Relaxed structures from a DFT study of the gas-phase protolysis CuCl + N2H4 → Cu(NH2NH) + HCl

They can include metastable forms and fragments. Learned potentials proposed many of the starting structures.

A free molecule (1 Cu, 3 H and 2 N atoms, singlet), relaxed in ωB97X-D3(BJ):
6
pbc="F F F"
Cu -0.319 -1.867 0.708
N -0.258 -0.455 -0.464
H 0.314 -0.665 -1.273
N 0.121 0.854 -0.031
H 0.84 0.838 0.685
H -0.697 1.295 0.374

The reactants' complex (1 Cl, 1 Cu, 4 H and 2 N atoms, singlet), relaxed in ωB97X-D3(BJ):
8
pbc="F F F"
Cu 0.523 1.214 0.922
Cl 0.953 3.125 1.642
N -0.902 -0.588 -0.778
H -0.777 -1.361 -1.424
H -0.875 0.279 -1.301
N 0.161 -0.563 0.186
H -0.114 -1.175 0.949
H 1.031 -0.931 -0.197
